Relaxed point defects in Mg3Ga3N5 (R3m)

Each is one defect in a periodic cell, named by the atoms that it adds and removes. Nearby atoms may have rearranged, and its site needn't be the most stable one. Unless it was free, the lattice is the bulk crystal's, which may come from another functional.

Mg in place of one Ga atom (Ga26Mg28N45, charge -1), relaxed in r2SCAN:
99
Lattice="-4.973 -8.6135 0 4.973 -8.6135 0 1.6577 -4.7853 13.6244" pbc="T T T"
Mg -0.002 -13.4 0.975
Mg -1.662 -10.525 0.974
Mg 1.657 -10.524 0.97
Mg -3.318 -7.656 1.006
Mg -0.002 -7.651 0.963
Mg 3.314 -7.654 0.962
Mg -1.658 -4.785 0.963
Mg 1.655 -4.785 0.962
Mg -0.002 -1.913 0.962
N -0.01 -13.395 3.033
N -1.666 -10.531 3.032
N 1.654 -10.524 3.032
N 3.305 -7.652 3.023
N -0.002 -7.649 3.025
N -1.66 -4.782 3.024
N 1.653 -4.784 3.029
N -0.006 -1.917 3.023
N -3.322 -7.658 3.1
Ga -1.662 -14.355 3.539
Ga -3.322 -11.482 3.538
Ga -0.005 -11.481 3.538
Ga 3.312 -11.484 3.536
Ga 1.652 -8.608 3.537
Ga -0.005 -5.738 3.539
Ga -0.03 -17.239 3.579
Ga 1.653 -14.331 3.579
Ga -1.639 -8.624 3.581
N -0.087 -17.282 5.575
N -1.655 -14.355 5.569
N 1.664 -14.249 5.575
N -3.312 -11.486 5.567
N 0.007 -11.483 5.56
N 3.316 -11.482 5.56
N -1.561 -8.665 5.576
N 1.662 -8.615 5.56
N 0.007 -5.739 5.569
Mg 1.658 -16.27 5.901
Ga 0.004 -13.379 6.043
Ga 3.318 -13.377 6.045
Ga -1.637 -10.538 6.041
Ga 4.958 -10.539 6.044
Ga 0.02 -7.666 6.043
Ga 3.302 -7.668 6.045
Ga 1.66 -10.526 6.051
Ga 1.662 -4.784 6.051
Mg -1.675 -8.604 7.949
Mg 0.016 -17.219 7.958
Mg 1.658 -14.377 7.951
N 0.001 -13.4 8.049
N 3.311 -13.398 8.049
N -1.658 -10.527 8.047
N 1.654 -10.53 8.043
N 4.968 -10.528 8.049
N -0.002 -7.661 8.049
N 3.312 -7.663 8.049
N 1.657 -4.787 8.043
N 1.655 -16.271 8.077
Mg -1.653 -14.36 8.085
Mg -3.316 -11.481 8.083
Mg -0.002 -11.487 8.102
Mg 3.315 -11.486 8.11
Mg 1.656 -8.616 8.109
Mg -0.004 -5.746 8.086
Ga 1.663 -16.269 10.012
Ga 0.026 -13.413 10.054
Ga 3.299 -13.412 10.054
Ga -1.656 -10.501 10.052
Ga 1.659 -10.53 10.073
Ga 4.98 -10.503 10.054
Ga -0.018 -7.669 10.054
Ga 3.342 -7.668 10.055
Ga 1.663 -4.786 10.063
N 1.663 -20.095 10.521
N -1.649 -14.357 10.521
N 4.975 -14.358 10.518
N 0.001 -11.486 10.52
N 3.322 -11.484 10.516
N 1.663 -8.613 10.516
N 0.005 -17.228 10.559
N 3.32 -17.226 10.562
N 1.664 -14.354 10.561
Mg 1.668 -20.096 12.617
Mg 0.01 -17.221 12.624
Mg 3.312 -17.223 12.627
Mg 1.659 -14.362 12.627
Mg 4.973 -14.356 12.611
Mg -1.651 -14.35 12.618
Mg -0.007 -11.489 12.617
Mg 3.322 -11.484 12.609
Mg 1.661 -8.608 12.609
N 1.658 -16.269 13.606
N -0.003 -13.396 13.597
N 3.317 -13.397 13.583
N -1.658 -10.53 13.596
N 1.658 -10.526 13.571
N 4.975 -10.526 13.583
N 0.001 -7.654 13.584
N 3.315 -7.654 13.585
N 1.66 -4.783 13.584

Ga in place of one N atom (Ga28Mg27N44, charge +2), loosely relaxed in r2SCAN:
99
Lattice="-4.973 -8.6135 0 4.973 -8.6135 0 1.6577 -4.7853 13.6244" pbc="T T T"
N 0.027 -11.471 0.001
Mg -1.608 -10.477 0.941
Mg 3.309 -7.65 0.939
Mg 1.649 -4.826 0.92
Mg -0.002 -1.905 0.859
Mg 0.064 -13.394 1.017
Mg 1.684 -10.506 0.991
Mg -3.281 -7.586 1.01
Mg 0.03 -7.637 0.968
Mg -1.673 -4.774 1.011
N 0.035 -1.958 2.904
N 0.026 -13.369 3.038
N -1.64 -10.535 2.997
N -3.293 -7.631 3.025
N 0.017 -7.627 3.021
N 3.301 -7.627 2.972
N 1.671 -4.755 2.966
N 1.685 -10.508 3.069
N -1.643 -4.768 3.059
Ga -0.006 -17.251 3.337
Ga -1.643 -14.323 3.471
Ga 1.664 -14.329 3.523
Ga -3.295 -11.481 3.512
Ga 0.023 -11.472 3.542
Ga 3.357 -11.47 3.508
Ga -1.633 -8.613 3.462
Ga 1.668 -8.58 3.504
Ga 0.031 -5.71 3.51
N -0.019 -17.292 5.255
N -1.62 -14.328 5.466
N 1.671 -14.346 5.538
N -1.631 -8.628 5.464
N 0.042 -5.714 5.546
N -3.285 -11.474 5.578
N 0.051 -11.466 5.609
N 3.375 -11.473 5.599
N 1.666 -8.566 5.554
Ga 1.62 -16.333 5.797
Ga 3.435 -7.64 5.844
Ga -0.054 -7.626 5.933
Ga -0.003 -13.406 6.048
Ga 3.332 -13.417 5.982
Ga -1.618 -10.501 6.035
Ga 1.718 -10.492 5.975
Ga 5.019 -10.453 5.961
Ga 1.736 -4.802 6.047
Mg 1.663 -8.417 7.718
N 3.611 -7.749 7.777
Ga 0.538 -16.891 7.921
Mg 1.659 -14.508 7.975
N 3.289 -13.444 8.02
Mg -3.297 -11.456 8.037
Mg 3.427 -11.516 7.951
Mg 0.106 -11.432 7.998
N -1.619 -10.475 8.038
N -0.083 -7.648 7.995
N 1.736 -4.806 8.049
N 0.046 -13.408 8.051
N 1.825 -10.368 8.102
N 5.037 -10.246 8.11
Mg -1.807 -8.536 8.061
Mg 0.029 -5.724 8.055
Mg -1.582 -14.491 8.296
Mg 3.477 -9.173 9.125
Ga 3.318 -13.426 10.038
Ga -1.6 -10.505 10.034
Ga 0.033 -7.681 10.004
Ga 1.572 -16.297 10.134
Ga 0.079 -13.386 10.051
Ga 1.625 -10.569 10.107
Ga 1.688 -4.798 10.068
Ga 5.115 -10.603 10.278
N 3.343 -17.226 10.542
N 5.006 -14.364 10.485
N 0.022 -11.488 10.538
N 3.367 -11.479 10.486
N 1.751 -8.607 10.515
N -1.608 -14.33 10.555
N 1.684 -14.348 10.579
N -3.213 -11.518 10.566
N -0.099 -17.315 10.727
Ga 3.324 -7.561 11.16
Mg 3.329 -17.204 12.628
Mg 1.697 -14.338 12.639
Mg 4.964 -14.346 12.585
Mg 0.015 -11.465 12.637
Mg 3.329 -11.495 12.6
Mg 1.486 -8.711 12.619
Mg 1.705 -20.083 12.665
Mg 0.156 -17.304 12.73
Mg -1.624 -14.094 12.65
N 3.302 -7.607 13.23
N 0.026 -19.149 13.602
N -3.302 -13.364 13.592
N 0.027 -13.357 13.62
N 3.334 -13.387 13.57
N -1.634 -10.506 13.6
N 1.664 -10.526 13.576
N -0.004 -7.647 13.58

Ga in place of one N atom (Ga28Mg27N44, charge +4), loosely relaxed in r2SCAN:
99
Lattice="-4.973 -8.6135 0 4.973 -8.6135 0 1.6577 -4.7853 13.6244" pbc="T T T"
N 3.323 -11.486 0.041
N 1.659 -8.607 0.043
N -3.299 -5.748 0.048
N -0.006 -5.746 0.003
N -1.652 -8.598 0.051
N 0.01 -17.223 0.257
Mg -0.001 -13.373 0.955
Mg -1.636 -10.542 0.954
Mg 1.651 -10.531 0.956
Mg -0.02 -7.625 0.985
Mg 3.247 -7.634 1.019
Mg -1.642 -4.816 0.982
Mg 1.644 -4.791 0.951
Mg -0.016 -1.983 1.022
Mg -3.219 -7.601 1.056
N -0.009 -13.366 3.013
N -1.635 -10.547 3.014
N 1.626 -10.542 3.014
N -0.007 -7.641 3.035
N -1.65 -4.794 3.031
N 1.643 -4.79 3.014
Ga -0.001 -17.227 3.179
N -3.275 -7.631 3.194
N 3.269 -7.628 3.178
N -0.001 -1.967 3.18
Ga -1.661 -14.227 3.489
Ga 1.65 -14.224 3.491
Ga -3.205 -11.549 3.493
Ga 3.199 -11.548 3.487
Ga -1.548 -8.683 3.493
Ga 1.544 -8.677 3.486
Ga 0 -11.483 3.557
Ga -0.004 -5.74 3.554
Ga 1.708 -16.247 5.284
Ga 4.977 -10.574 5.274
Ga 3.278 -7.637 5.269
N 0.006 -17.227 5.372
N -1.652 -14.341 5.566
N 1.661 -14.34 5.568
N -3.296 -11.496 5.57
N 0.009 -11.486 5.555
N 3.31 -11.492 5.568
N -1.635 -8.627 5.57
N 1.651 -8.621 5.566
N 0.006 -5.742 5.552
Ga 0.009 -13.371 6.091
Ga 3.338 -13.411 6.077
Ga -1.623 -10.543 6.094
Ga 1.644 -10.539 6.091
Ga 0.005 -7.635 6.078
Ga 1.639 -4.802 6.07
Mg 0.006 -17.226 7.322
Mg -1.637 -14.489 7.929
Mg -3.417 -11.403 7.933
Mg 1.634 -14.481 7.975
N 3.287 -13.384 8.049
Mg 3.413 -11.403 7.985
N 1.685 -10.512 8.049
Mg -1.774 -8.576 7.981
Mg 1.777 -8.572 7.989
N -0.001 -7.688 8.05
N -0.01 -13.438 8.053
N -1.693 -10.52 8.054
N 1.686 -4.77 8.051
Mg 0.001 -11.488 8.186
Mg 0.001 -5.743 8.187
N 1.453 -16.39 8.47
N 4.98 -10.292 8.481
N 3.524 -7.771 8.484
Ga -0.003 -17.231 9.594
Ga -0.013 -13.413 10.062
Ga 3.284 -13.38 10.062
Ga -1.676 -10.533 10.064
Ga 1.669 -10.521 10.058
Ga 0 -7.691 10.064
Ga 1.701 -4.759 10.057
Ga 2.005 -16.073 10.298
Ga 4.992 -10.948 10.296
Ga 2.954 -7.427 10.293
N 4.981 -14.349 10.519
N 0.003 -11.484 10.49
N 3.41 -17.27 10.649
N 1.667 -14.258 10.65
N 3.247 -11.539 10.646
N 1.575 -8.644 10.641
N 1.741 -20.171 10.707
N -1.68 -14.248 10.706
Mg 0.002 -11.485 12.609
Mg 3.366 -17.261 12.692
Mg 0 -17.229 12.655
Mg 4.97 -14.358 12.673
Mg 1.655 -14.3 12.693
Mg 3.275 -11.505 12.687
Mg 1.62 -8.641 12.683
Mg 1.706 -20.132 12.765
Mg -1.659 -14.299 12.764
N 1.66 -16.27 13.553
N 4.969 -10.529 13.604
N 3.312 -7.659 13.599

Ga in place of one N atom (Ga28Mg27N44, charge +6), loosely relaxed in r2SCAN:
99
Lattice="-4.973 -8.6135 0 4.973 -8.6135 0 1.6577 -4.7853 13.6244" pbc="T T T"
N 1.64 -2.856 0.01
N -1.631 -2.838 0.021
N 0.015 -17.181 0.43
Mg -0.044 -13.357 0.83
Mg -1.619 -10.512 0.879
Mg 1.661 -10.421 0.939
Mg -1.569 -4.783 0.922
Mg 0.054 -7.608 0.993
Mg -3.131 -7.547 0.962
Mg 1.631 -4.793 1
Mg 0.004 -2.037 1.007
Mg 3.09 -7.528 1.051
Ga -0.028 -17.147 2.674
N -0.003 -13.39 2.893
N -1.601 -10.54 2.928
N 1.621 -10.485 2.951
N 0.084 -7.614 3.007
N -1.651 -4.821 2.959
N 1.674 -4.794 3.036
N -3.295 -7.635 3.104
N 3.315 -7.629 3.09
N -0.028 -1.891 3.084
Ga 3.129 -11.572 3.398
Ga -3.208 -11.528 3.395
Ga -1.495 -8.637 3.381
Ga 1.634 -14.231 3.468
Ga 0.04 -11.51 3.454
Ga -1.64 -14.334 3.575
Ga 1.678 -8.6 3.593
Ga 0.032 -5.735 3.578
Ga 4.798 -10.429 5.01
Ga 1.673 -16.269 5.194
N 0.084 -11.531 5.433
N -3.344 -11.41 5.418
N -1.602 -8.592 5.358
N 1.654 -14.354 5.535
N 3.274 -11.48 5.476
N -1.639 -14.332 5.604
N 1.679 -8.608 5.607
N 0.011 -5.715 5.598
Ga -1.472 -10.501 5.732
N 0.204 -17.314 5.921
Ga 3.311 -13.394 6.038
Ga 0.023 -13.375 6.075
Ga 1.644 -10.535 6.059
Ga -0.045 -7.656 6.054
Ga 3.361 -7.669 6.094
Ga 1.644 -4.688 6.096
Ga 1.326 -18.74 6.908
N -1.875 -10.455 7.628
Mg 3.452 -11.389 7.934
Mg -1.68 -14.327 7.978
N 3.305 -13.353 8.029
N 1.643 -10.55 8.028
Mg -0.012 -5.736 7.996
N -0.019 -13.352 8.06
Mg 1.592 -8.596 8.056
N -0.157 -7.672 8.08
N 3.278 -7.626 8.098
N 1.639 -4.751 8.119
Mg 1.654 -14.314 8.165
Mg -0.149 -11.375 8.205
N 5.192 -10.533 8.338
Mg -0.114 -17.232 8.382
Mg -1.648 -8.781 8.528
Mg -3.056 -11.564 8.733
Ga 3.342 -13.354 10.03
Ga 1.684 -10.529 10.012
Ga -0.054 -13.403 10.063
Ga 0.01 -7.618 10.121
Ga 3.237 -7.6 10.122
Ga 1.626 -4.931 10.159
Ga 4.982 -10.567 10.281
N 1.651 -14.377 10.428
N -0.032 -17.194 10.544
N -0.027 -11.471 10.495
N 1.628 -8.615 10.528
N 3.274 -17.253 10.583
N 4.932 -14.366 10.63
N 3.298 -11.48 10.561
N -1.668 -14.356 10.65
N 1.66 -20.209 10.763
Ga 1.615 -16.25 10.958
Ga -1.666 -10.577 11.067
Mg -0.19 -17.275 12.62
Mg 1.689 -14.161 12.575
Mg 0.213 -11.539 12.587
Mg 3.299 -11.455 12.606
Mg 1.678 -8.61 12.597
Mg 3.475 -17.105 12.665
Mg -1.634 -14.338 12.713
Mg 4.967 -14.319 12.71
Mg 1.527 -20.229 12.803
N 1.64 -16.233 13.189
N -1.626 -10.527 13.251
N 0.046 -13.36 13.602
N 3.313 -13.35 13.579
N 1.686 -10.506 13.583
N 4.932 -10.507 13.592

Ga in place of one N atom (Ga28Mg27N44, charge -2), loosely relaxed in r2SCAN:
99
Lattice="-4.973 -8.6135 0 4.973 -8.6135 0 1.6577 -4.7853 13.6244" pbc="T T T"
N 0.009 -11.483 0.018
Mg -3.321 -7.665 0.588
Mg 0.03 -13.444 0.996
Mg -1.68 -10.483 0.994
Mg 1.666 -10.525 1.011
Mg -0.042 -7.66 0.971
Mg 3.357 -7.669 0.97
Mg -1.682 -4.823 0.972
Mg 1.649 -4.793 0.988
Mg 0.011 -1.877 0.969
Ga -3.333 -7.657 2.9
N -0.057 -13.315 3.05
N -1.619 -10.612 3.049
N 0.091 -7.653 3.036
N 3.201 -7.656 3.037
N 1.656 -4.786 3.041
N -1.61 -4.699 3.036
N -0.058 -2.011 3.037
N 1.651 -10.527 3.08
Ga -1.66 -14.357 3.543
Ga 1.657 -14.116 3.55
Ga -3.319 -11.485 3.542
Ga -1.458 -8.729 3.549
Ga 4.751 -8.741 3.546
Ga 0.001 -5.739 3.54
Ga -0.006 -11.483 3.572
Ga 3.305 -11.486 3.574
Ga 1.647 -8.616 3.573
Ga 1.66 -16.271 5.328
N -1.656 -14.354 5.575
N -3.309 -11.493 5.575
N 0.01 -11.483 5.6
N 3.316 -11.486 5.61
N 1.659 -8.618 5.608
N 0.012 -5.74 5.573
N -0.081 -17.28 5.655
N 1.665 -14.261 5.659
N -1.571 -8.663 5.66
Ga -0.022 -13.378 6.096
Ga 3.349 -13.387 6.087
Ga -1.647 -10.566 6.096
Ga 4.979 -10.568 6.084
Ga 1.656 -10.532 6.097
Ga 0.029 -7.64 6.086
Ga 3.288 -7.64 6.082
Ga 1.665 -4.786 6.088
Mg 0.061 -17.196 7.841
Mg 1.661 -14.431 7.868
Mg -1.72 -8.578 7.866
N 0.015 -13.409 8.075
N 3.305 -13.409 8.07
Mg 3.319 -11.491 8.113
N -1.658 -10.513 8.075
N 1.66 -10.529 8.072
N 4.969 -10.515 8.072
Mg 1.656 -8.612 8.114
N -0.013 -7.665 8.07
N 3.326 -7.673 8.07
N 1.66 -4.789 8.057
N 1.649 -16.277 8.217
Mg -1.648 -14.364 8.197
Mg -3.313 -11.481 8.198
Mg -0.002 -11.489 8.184
Mg 0 -5.746 8.181
Ga 1.662 -16.274 10.078
Ga 0.063 -13.429 10.08
Ga 3.275 -13.416 10.06
Ga -1.648 -10.464 10.082
Ga 1.681 -10.519 10.083
Ga 4.96 -10.467 10.056
Ga -0.032 -7.687 10.06
Ga 3.367 -7.708 10.054
Ga 1.66 -4.79 10.123
N 1.654 -20.079 10.472
N -1.638 -14.379 10.471
N 4.963 -14.365 10.497
N 0.017 -11.479 10.473
N 3.326 -11.486 10.535
N 1.665 -8.61 10.535
N -0.003 -17.235 10.65
N 3.334 -17.218 10.611
N 1.678 -14.352 10.609
Mg 1.596 -20.046 12.529
Mg -1.638 -14.445 12.528
Mg 0.062 -11.454 12.529
Mg 3.312 -17.2 12.643
Mg 1.685 -14.38 12.642
Mg 4.946 -14.376 12.589
Mg 3.327 -11.503 12.637
Mg 1.652 -8.602 12.637
Mg 0.021 -17.221 12.693
N 0.018 -13.413 13.421
N -1.658 -10.511 13.422
N 1.64 -4.8 13.378
N 3.323 -13.408 13.601
N 1.659 -10.53 13.578
N 4.975 -10.536 13.606
N -0.001 -7.651 13.602
N 3.313 -7.656 13.606

Ga in place of one N atom (Ga28Mg27N44, charge +3, atomic moments summing to 0.6 μB), loosely relaxed in r2SCAN:
99
Lattice="-4.973 -8.6135 0 4.973 -8.6135 0 1.6577 -4.7853 13.6244" pbc="T T T"
N 0.022 -17.191 0.013
N -1.629 -8.572 0.033
N -3.286 -5.726 0.009
Mg -1.603 -10.494 0.931
Mg 3.307 -7.646 0.947
Mg 1.658 -4.823 0.906
Mg -0.002 -1.909 0.871
Mg 0.057 -13.385 1.005
Mg 1.687 -10.509 0.983
Mg 0.043 -7.632 0.967
Mg -1.656 -4.768 1.006
Mg -3.277 -7.587 1.078
N 0.032 -1.956 2.929
N 0.018 -13.362 3.031
N -1.637 -10.545 2.994
N 0.024 -7.627 3.024
N 3.3 -7.629 2.996
N 1.67 -4.753 2.958
N 1.682 -10.511 3.061
N -1.635 -4.76 3.055
N -3.296 -7.633 3.179
Ga -0.053 -17.277 3.356
Ga -1.648 -14.313 3.474
Ga 1.667 -14.254 3.513
Ga -3.292 -11.486 3.517
Ga 0.026 -11.472 3.546
Ga 3.347 -11.468 3.513
Ga -1.575 -8.65 3.459
Ga 1.663 -8.592 3.509
Ga 0.036 -5.707 3.513
N -0.026 -17.293 5.337
Ga 1.649 -16.294 5.454
N -1.628 -14.322 5.463
N -1.628 -8.636 5.5
N 0.041 -5.714 5.544
N 1.67 -14.331 5.56
N -3.283 -11.483 5.575
N 0.051 -11.47 5.605
N 3.367 -11.477 5.596
N 1.655 -8.573 5.554
Ga 3.389 -7.622 5.849
Ga 3.343 -13.411 5.999
Ga -1.618 -10.521 6.045
Ga 1.715 -10.495 5.991
Ga 5.016 -10.497 5.962
Ga -0.048 -7.619 5.95
Ga -0.019 -13.401 6.061
Ga 1.73 -4.804 6.058
Mg 1.645 -8.426 7.737
Ga 0.468 -16.934 7.775
N 3.579 -7.746 7.777
Mg 1.653 -14.51 7.933
N 3.285 -13.449 8.023
Mg -3.296 -11.463 8.044
Mg 3.413 -11.523 7.975
Mg 0.106 -11.436 8.012
N -1.62 -10.483 8.038
Mg -1.814 -8.544 8.013
N -0.094 -7.645 7.998
N 0.038 -13.411 8.055
N 1.817 -10.373 8.103
N 5.028 -10.264 8.097
Mg 0.027 -5.723 8.066
N 1.731 -4.808 8.054
Mg -1.591 -14.49 8.307
Mg 3.47 -9.176 9.124
Ga 0.073 -13.38 10.048
Ga 3.32 -13.425 10.034
Ga -1.6 -10.51 10.03
Ga 0.033 -7.673 10
Ga 1.622 -10.567 10.117
Ga 1.686 -4.796 10.075
Ga 1.613 -16.284 10.179
Ga 5.126 -10.602 10.26
N 3.337 -17.227 10.531
N 5.004 -14.361 10.493
N 3.373 -11.468 10.476
N 1.76 -8.602 10.504
N 1.679 -14.354 10.563
N -1.608 -14.315 10.568
N -3.21 -11.516 10.575
N 0.021 -11.486 10.552
N -0.057 -17.277 10.658
Ga 3.332 -7.544 11.148
Mg 3.34 -17.21 12.633
Mg 1.699 -14.333 12.64
Mg 4.971 -14.345 12.594
Mg 3.336 -11.497 12.594
Mg 1.5 -8.707 12.611
Mg 1.719 -20.091 12.683
Mg 0.166 -17.307 12.699
Mg -1.621 -14.084 12.674
Mg 0.011 -11.472 12.66
N 3.319 -7.611 13.211
N 0.031 -19.145 13.588
N 1.69 -16.257 13.605
N 3.338 -13.386 13.571
N 1.671 -10.524 13.572
N 0.006 -7.65 13.579

Ga in place of one N atom (Ga28Mg27N44, charge +5, atomic moments summing to 0.4 μB), loosely relaxed in r2SCAN:
99
Lattice="-4.973 -8.6135 0 4.973 -8.6135 0 1.6577 -4.7853 13.6244" pbc="T T T"
N 1.64 -2.859 0.015
N -1.633 -2.842 0.011
N 0.011 -17.188 0.408
Mg -0.042 -13.36 0.842
Mg -1.623 -10.512 0.89
Mg 1.655 -10.432 0.936
Mg -1.576 -4.787 0.908
Mg -3.144 -7.554 0.958
Mg 0.055 -7.607 0.993
Mg 3.106 -7.539 1.043
Mg 1.631 -4.798 1.002
Mg 0 -2.038 1.002
Ga -0.025 -17.156 2.709
N -0.006 -13.39 2.897
N -1.601 -10.542 2.932
N -1.647 -4.828 2.943
N 1.621 -10.489 2.95
N 0.087 -7.62 3.007
N 1.676 -4.8 3.042
N -3.29 -7.636 3.094
N 3.313 -7.632 3.078
N -0.028 -1.908 3.075
Ga 3.128 -11.582 3.394
Ga -3.202 -11.531 3.403
Ga -1.499 -8.638 3.387
Ga 1.636 -14.233 3.462
Ga 0.037 -11.51 3.461
Ga -1.637 -14.342 3.585
Ga 1.682 -8.605 3.599
Ga 0.029 -5.741 3.582
Ga 4.798 -10.468 5.012
Ga 1.675 -16.267 5.214
N 0.074 -11.532 5.439
N -3.348 -11.405 5.43
N -1.596 -8.59 5.357
N 1.651 -14.349 5.497
N 3.263 -11.502 5.467
N -1.63 -14.341 5.613
N 1.692 -8.615 5.608
N 0.007 -5.721 5.6
N 0.179 -17.334 5.828
Ga -1.479 -10.499 5.769
Ga 0.039 -13.377 6.095
Ga 3.295 -13.409 6.05
Ga 1.643 -10.545 6.065
Ga -0.031 -7.667 6.073
Ga 3.389 -7.692 6.111
Ga 1.646 -4.692 6.1
Ga 1.317 -18.653 6.912
N -1.882 -10.414 7.651
Mg 3.45 -11.395 7.949
Mg -1.667 -14.335 7.989
N 3.274 -13.377 8.031
N 1.637 -10.56 8.026
Mg -0.018 -5.741 8.01
N 0.009 -13.355 8.067
Mg 1.62 -8.604 8.059
N -0.128 -7.686 8.079
N 3.321 -7.646 8.106
N 1.642 -4.755 8.114
Mg 1.648 -14.456 8.175
Mg -0.171 -11.359 8.218
N 5.162 -10.478 8.325
Mg 0.039 -17.106 8.427
Mg -1.782 -8.633 8.457
Mg -3.1 -11.547 8.695
Ga 3.325 -13.358 10.027
Ga 1.683 -10.532 10.006
Ga -0.04 -13.398 10.057
Ga 0.004 -7.643 10.096
Ga 3.243 -7.613 10.118
Ga 1.63 -4.921 10.152
Ga 4.97 -10.535 10.259
N 1.648 -14.342 10.495
N -0.027 -11.467 10.498
N 1.632 -8.622 10.527
N -0.042 -17.187 10.597
N 3.279 -17.245 10.582
N -1.666 -14.355 10.643
N 4.934 -14.373 10.61
N 3.301 -11.479 10.552
N 1.656 -20.194 10.743
Ga 1.62 -16.237 10.896
Ga -1.667 -10.561 11.024
Mg -0.17 -17.267 12.641
Mg 1.685 -14.179 12.596
Mg 0.199 -11.542 12.583
Mg 3.304 -11.456 12.599
Mg 1.682 -8.614 12.593
Mg 3.458 -17.104 12.658
Mg -1.632 -14.342 12.709
Mg 4.961 -14.328 12.694
Mg 1.533 -20.218 12.786
N 1.645 -16.235 13.246
N -1.627 -10.527 13.261
N 0.043 -13.361 13.611
N 3.316 -13.352 13.581
N 1.686 -10.512 13.577
N 4.935 -10.512 13.598

Ga in place of one N atom (Ga28Mg27N44, charge -1, atomic moments summing to 0.6 μB), loosely relaxed in r2SCAN:
99
Lattice="-4.973 -8.6135 0 4.973 -8.6135 0 1.6577 -4.7853 13.6244" pbc="T T T"
Mg -3.351 -7.695 0.647
Mg 0.013 -13.431 0.986
Mg -1.674 -10.511 0.981
Mg 1.649 -10.537 0.988
Mg -0.033 -7.675 0.97
Mg 3.324 -7.67 0.959
Mg -1.689 -4.814 0.972
Mg 1.65 -4.795 0.978
Mg -0.003 -1.906 0.959
N -0.055 -13.323 3.046
N -1.618 -10.616 3.041
Ga -3.329 -7.659 3.021
N 0.078 -7.661 3.036
N 3.183 -7.653 3.024
N 1.648 -4.789 3.038
N -1.63 -4.717 3.038
N -0.065 -2.026 3.026
N 1.647 -10.532 3.065
Ga -1.663 -14.354 3.537
Ga -3.316 -11.489 3.535
Ga 4.714 -8.757 3.487
Ga -0.009 -5.746 3.538
Ga 1.642 -14.113 3.621
Ga -0.007 -11.489 3.565
Ga 3.293 -11.497 3.568
Ga -1.45 -8.745 3.589
Ga 1.635 -8.623 3.568
N -0.03 -17.247 5.593
N -1.649 -14.347 5.572
N -3.3 -11.487 5.571
N 0.014 -11.478 5.601
N 3.325 -11.47 5.603
N 1.676 -8.616 5.604
N 0.012 -5.737 5.575
N 1.672 -14.243 5.688
N -1.559 -8.656 5.671
Ga 1.697 -16.244 5.848
Ga -0.024 -13.368 6.101
Ga 3.362 -13.368 6.095
Ga -1.642 -10.562 6.095
Ga 1.662 -10.529 6.09
Ga 4.993 -10.544 6.057
Ga 0.048 -7.635 6.089
Ga 3.315 -7.636 6.059
Ga 1.666 -4.784 6.072
Mg 0.033 -17.21 7.947
N 1.676 -16.256 8.008
Mg 1.666 -14.346 7.963
Mg -1.651 -8.61 7.958
N -0.007 -13.395 8.079
N 3.331 -13.385 8.078
Mg 3.328 -11.472 8.109
N -1.658 -10.532 8.075
N 1.664 -10.526 8.072
N 4.981 -10.514 8.052
Mg 1.673 -8.613 8.099
N 0.016 -7.655 8.074
N 3.33 -7.661 8.052
N 1.659 -4.787 8.052
Mg -1.658 -14.359 8.162
Mg -3.314 -11.488 8.156
Mg 0.006 -11.48 8.165
Mg 0.007 -5.743 8.164
Ga 1.671 -16.264 9.995
Ga 0.032 -13.412 10.077
Ga 3.304 -13.4 10.066
Ga -1.652 -10.494 10.075
Ga 1.679 -10.519 10.082
Ga 4.972 -10.489 10.053
Ga -0.004 -7.674 10.064
Ga 3.349 -7.684 10.052
Ga 1.659 -4.787 10.103
N 1.655 -20.085 10.481
N 3.317 -17.212 10.533
N -1.646 -14.371 10.479
N 1.674 -14.365 10.529
N 4.971 -14.363 10.505
N 0.016 -11.476 10.493
N 3.331 -11.477 10.531
N 1.674 -8.611 10.533
N 0.024 -17.217 10.552
Mg 1.595 -20.068 12.545
Mg -1.656 -14.442 12.541
Mg 0.016 -17.226 12.642
Mg 3.301 -17.214 12.61
Mg 1.67 -14.387 12.607
Mg 4.944 -14.381 12.594
Mg 0.042 -11.468 12.559
Mg 3.312 -11.499 12.63
Mg 1.648 -8.621 12.632
N 1.629 -4.81 13.418
N 0.002 -13.422 13.452
N -1.669 -10.529 13.463
N 1.658 -16.277 13.598
N 3.306 -13.415 13.574
N 1.649 -10.539 13.58
N 4.966 -10.536 13.582
N -0.013 -7.667 13.577
N 3.31 -7.668 13.582
